Relaxed point defects in TaPdPt2 (Pmmn)

Each is one defect in a periodic cell, named by the atoms that it adds and removes. Nearby atoms may have rearranged, and its site needn't be the most stable one. Unless it was free, the lattice is the bulk crystal's, which may come from another functional.

One Ta vacancy (Pd16Pt32Ta15), relaxed in r2SCAN:
63
Lattice="9.1443 -5.5512 0 18.2886 0 0 -9.1443 11.1025 9.729" pbc="T T T"
Pd 10.288 -4.26 0.832
Ta 14.85 -4.165 0.815
Ta 19.432 -4.162 0.786
Ta 24.014 -4.165 0.815
Pd 5.706 -1.393 0.831
Pd 10.288 -1.378 0.809
Pd 14.87 -1.393 0.831
Pt 7.966 -2.773 1.608
Pt 12.609 -2.773 1.608
Pt 17.201 -2.76 1.563
Pt 21.663 -2.76 1.563
Pt 3.434 -0.021 1.589
Pt 7.995 0.002 1.59
Pt 12.581 0.002 1.59
Pt 17.141 -0.021 1.589
Pt 10.288 2.779 3.243
Pt 5.727 -0.002 3.287
Pt 10.288 0.002 3.274
Pt 14.849 -0.002 3.287
Pt 19.432 -0.012 3.275
Pt 1.143 2.764 3.28
Pt 5.731 2.772 3.284
Pt 14.844 2.772 3.284
Pd 8.004 1.39 4.046
Pd 12.571 1.39 4.046
Ta 8.015 4.165 4.042
Ta 12.56 4.165 4.042
Pd 3.435 1.383 4.054
Pd 17.141 1.383 4.054
Ta -1.135 4.154 4.061
Ta 3.422 4.154 4.061
Ta 19.432 1.373 5.638
Ta 5.72 1.385 5.667
Ta 10.288 1.384 5.664
Ta 14.856 1.385 5.667
Pd 10.288 4.143 5.679
Pd 1.143 4.166 5.699
Pd 5.714 4.158 5.682
Pd 14.862 4.158 5.682
Pt 3.421 2.77 6.46
Pt 7.988 2.773 6.455
Pt 12.587 2.773 6.455
Pt 17.155 2.77 6.46
Pt -1.142 5.546 6.457
Pt 3.429 5.546 6.457
Pt 7.994 5.546 6.458
Pt 12.581 5.546 6.458
Pt 10.288 5.551 8.122
Pt 1.143 8.293 8.106
Pt 1.143 5.534 8.163
Pt 5.698 5.55 8.15
Pt 14.877 5.55 8.15
Pt -3.436 8.326 8.151
Pt 5.723 8.326 8.151
Pt 10.288 8.341 8.191
Pd -1.15 6.944 8.93
Pd 3.437 6.944 8.93
Pd 8.002 6.929 8.919
Pd 12.574 6.929 8.919
Ta -1.144 9.708 8.936
Ta 3.431 9.708 8.936
Ta -5.747 9.715 8.974
Ta 8.033 9.715 8.974

One Pd vacancy (Pd15Pt32Ta16), relaxed in r2SCAN:
63
Lattice="9.1443 -5.5512 0 18.2886 0 0 -9.1443 11.1025 9.729" pbc="T T T"
Ta 14.86 -4.163 0.806
Ta 19.432 -4.216 0.78
Ta 24.004 -4.163 0.806
Ta 10.287 -4.111 0.78
Pd 5.724 -1.388 0.822
Pd 14.851 -1.388 0.822
Pd 19.432 -1.388 0.797
Pt 8.052 -2.753 1.573
Pt 12.523 -2.753 1.573
Pt 17.143 -2.777 1.595
Pt 21.72 -2.777 1.595
Pt 3.431 0.001 1.595
Pt 8.052 -0.022 1.573
Pt 12.523 -0.022 1.573
Pt 17.143 0.001 1.595
Pt 10.287 -0.011 3.244
Pt 1.143 2.787 3.244
Pt 5.715 0.002 3.273
Pt 14.859 0.002 3.273
Pt 19.432 0.008 3.26
Pt 5.715 2.774 3.273
Pt 10.287 2.768 3.26
Pt 14.86 2.774 3.273
Pd 3.424 1.394 4.054
Pd 8.007 1.382 4.054
Pd 12.568 1.382 4.054
Pd 17.151 1.394 4.054
Ta -1.135 4.163 4.054
Ta 3.421 4.163 4.054
Ta 8.007 4.163 4.069
Ta 12.568 4.163 4.069
Ta 10.287 1.383 5.647
Ta 19.432 1.393 5.647
Ta 5.715 1.388 5.663
Ta 14.86 1.388 5.663
Pd 1.143 4.163 5.665
Pd 5.716 4.163 5.674
Pd 10.287 4.163 5.665
Pd 14.858 4.163 5.674
Pt 3.432 2.777 6.461
Pt 8.012 2.777 6.459
Pt 12.562 2.777 6.459
Pt 17.142 2.777 6.461
Pt -1.146 5.549 6.461
Pt 3.432 5.549 6.461
Pt 8.012 5.549 6.459
Pt 12.562 5.549 6.459
Pt 5.728 5.549 8.141
Pt 14.847 5.549 8.141
Pt 1.143 5.563 8.13
Pt -3.417 8.329 8.141
Pt 5.703 8.329 8.141
Pt 10.287 8.315 8.13
Pt 10.287 5.526 8.183
Pt 1.143 8.352 8.183
Pd -1.149 6.934 8.926
Pd 3.435 6.934 8.926
Pd 7.995 6.944 8.926
Pd 12.58 6.944 8.926
Ta -5.714 9.715 8.935
Ta 8 9.715 8.935
Ta -1.104 9.715 8.976
Ta 3.39 9.715 8.976

One Pt vacancy (Pd16Pt31Ta16), relaxed in r2SCAN:
63
Lattice="9.1443 -5.5512 0 18.2886 0 0 -9.1443 11.1025 9.729" pbc="T T T"
Ta 10.287 -4.182 0.812
Ta 14.86 -4.165 0.794
Ta 19.432 -4.159 0.799
Ta 24.004 -4.165 0.794
Pd 5.721 -1.392 0.8
Pd 10.287 -1.39 0.812
Pd 14.853 -1.392 0.8
Pd 19.432 -1.358 0.858
Pt 8.01 -2.787 1.615
Pt 12.564 -2.787 1.615
Pt 17.161 -2.771 1.594
Pt 21.702 -2.771 1.594
Pt 3.398 0 1.624
Pt 8 -0.005 1.599
Pt 12.575 -0.005 1.599
Pt 17.177 0 1.624
Pt 5.703 0.009 3.262
Pt 10.287 0.006 3.27
Pt 14.871 0.009 3.262
Pt 1.143 2.735 3.275
Pt 5.71 2.774 3.271
Pt 10.287 2.828 3.283
Pt 14.865 2.774 3.271
Pd 3.355 1.311 4.05
Pd 17.22 1.311 4.05
Pd 8 1.383 4.057
Pd 12.575 1.383 4.057
Ta -1.138 4.153 4.071
Ta 3.424 4.153 4.071
Ta 7.997 4.152 4.05
Ta 12.577 4.152 4.05
Ta 10.287 1.411 5.646
Pd 10.287 4.247 5.597
Ta 5.706 1.387 5.651
Ta 14.869 1.387 5.651
Ta 19.432 1.425 5.685
Pd 1.143 4.175 5.668
Pd 5.721 4.163 5.657
Pd 14.853 4.163 5.657
Pt 3.434 2.778 6.451
Pt 8.016 2.785 6.459
Pt 12.559 2.785 6.459
Pt 17.141 2.778 6.451
Pt -1.147 5.556 6.458
Pt 3.433 5.556 6.458
Pt 8.008 5.55 6.453
Pt 12.567 5.55 6.453
Pt 1.143 5.549 8.145
Pt 5.72 5.549 8.132
Pt 10.287 5.545 8.136
Pt 14.855 5.549 8.132
Pt -3.429 8.323 8.128
Pt 1.143 8.314 8.149
Pt 5.715 8.323 8.128
Pt 10.287 8.325 8.126
Pd -1.149 6.935 8.932
Pd 3.435 6.935 8.932
Pd 8 6.938 8.927
Pd 12.575 6.938 8.927
Ta -5.72 9.713 8.944
Ta -1.142 9.713 8.941
Ta 3.428 9.713 8.941
Ta 8.007 9.713 8.944
